Relaxed crystal structures

NaSn2O3(OH)3 (Cm), relaxed in r2SCAN+rVV10:
{"group": "Cm", "cell": {"a": 5.615, "b": 9.749, "c": 5.035, "beta": 112.78}, "sites": [["Na", "2a", 0, 0, 0], ["Sn", "4b", 0.0028, 0.3335, 0.0084], ["O", "2a", 0.4556, 0, 0.255], ["O", "4b", 0.9057, 0.1833, 0.2527], ["O", "2a", 0.5546, 0, 0.7928], ["O", "4b", 0.1136, 0.1867, 0.792], ["H", "2a", 0.4986, 0, 0.473], ["H", "4b", 0.9899, 0.184, 0.4763]]}

NaLiSn2N2 (Pmn21), relaxed in r2SCAN+rVV10:
{"group": "Pmn2_1", "cell": {"a": 3.282, "b": 5.68, "c": 10.527}, "sites": [["Li", "2a", 0, 0.0831, 0.024], ["Na", "2a", 0, 0.4215, 0.4905], ["N", "2a", 0, 0.4067, 0.1352], ["N", "2a", 0, 0.0804, 0.6324], ["Sn", "2a", 0, 0.7463, 0.2378], ["Sn", "2a", 0, 0.7535, 0.7418]]}

MgSnO2(OH)2 (Pm), relaxed in r2SCAN+rVV10:
{"group": "Pm", "cell": {"a": 5.411, "b": 3.181, "c": 4.974, "beta": 112.87}, "sites": [["Sn", "1a", 0, 0, 0], ["Mg", "1b", 0.506, 0.5, 0.0052], ["O", "1a", 0.41, 0, 0.2386], ["O", "1b", 0.9292, 0.5, 0.2496], ["O", "1a", 0.6028, 0, 0.802], ["O", "1b", 0.0923, 0.5, 0.7919], ["H", "1a", 0.4805, 0, 0.4621], ["H", "1b", 1.0035, 0.5, 0.4761]]}

LiSn2O3(OH)3 (Pmn21), relaxed in r2SCAN+rVV10:
{"group": "Pmn2_1", "cell": {"a": 9.319, "b": 4.517, "c": 5.132}, "sites": [["Li", "2a", 0, 0.7042, 0], ["Sn", "4b", 0.3295, 0.7276, 0.0088], ["O", "2a", 0, 0.9957, 0.3783], ["O", "2a", 0, 0.5082, 0.6449], ["O", "4b", 0.3267, 0.9818, 0.3605], ["O", "4b", 0.3302, 0.5263, 0.6546], ["H", "2a", 0, 0.8043, 0.4842], ["H", "4b", 0.3355, 0.807, 0.487]]}

LiSn2O3(OH)3 (Pnma), relaxed in r2SCAN+rVV10:
{"group": "Pbnm", "cell": {"a": 4.669, "b": 10.255, "c": 9.371}, "sites": [["Li", "4c", 0.0784, 0.8594, 0.25], ["Sn", "8d", 0.0636, 0.8569, 0.5814], ["O", "4c", 0.6831, 0.1898, 0.25], ["O", "8d", 0.6664, 0.1896, 0.5783], ["O", "4c", 0.1962, 0.0688, 0.25], ["O", "8d", 0.1937, 0.0548, 0.5767], ["H", "4c", 0.3924, 0.1111, 0.25], ["H", "8d", 0.3952, 0.089, 0.5825]]}

Na2SnGeP2 (Pmn21), relaxed in r2SCAN+rVV10:
{"group": "Pmn2_1", "cell": {"a": 3.761, "b": 6.532, "c": 11.324}, "sites": [["Na", "2a", 0, 0.0758, 0], ["Na", "2a", 0, 0.4104, 0.4999], ["P", "2a", 0, 0.4032, 0.1774], ["P", "2a", 0, 0.073, 0.6732], ["Sn", "2a", 0, 0.7494, 0.2886], ["Ge", "2a", 0, 0.7544, 0.7809]]}

NaSnP (R-3m), relaxed in r2SCAN+rVV10:
{"group": "R-3m", "cell": {"a": 3.879, "c": 34.557}, "sites": [["Na", "3a", 0, 0, 0], ["Na", "3b", 0, 0, 0.5], ["P", "6c", 0, 0, 0.3907], ["Sn", "6c", 0, 0, 0.7616]]}
